Relaxed point defects in Rh2BeSi (Fm-3m)

Each is one defect in a periodic cell, named by the atoms that it adds and removes. Nearby atoms may have rearranged, and its site needn't be the most stable one. Unless it was free, the lattice is the bulk crystal's, which may come from another functional.

One interstitial H atom (Be4HRh8Si4), relaxed in r2SCAN with the lattice free:
17
Lattice="0 0 -5.6549 5.8973 -0.0267 0 0.0277 -5.6594 0" pbc="T T T"
Be 2.888 -2.854 -5.622
Si 5.889 -2.88 -5.622
Si 2.918 -0.02 -5.622
Be 5.839 -0.036 -5.622
Rh 1.421 -4.29 -4.207
Rh 4.372 -4.245 -4.226
Rh 1.469 -1.456 -4.226
Rh 4.41 -1.443 -4.213
Be 3.129 -5.655 -2.795
Si 5.724 -5.626 -2.795
Si 2.923 -2.885 -2.795
Be 5.866 -2.882 -2.795
H 1.58 -0.503 -2.795
Rh 1.421 -4.29 -1.383
Rh 4.372 -4.245 -1.363
Rh 1.469 -1.456 -1.363
Rh 4.41 -1.443 -1.376
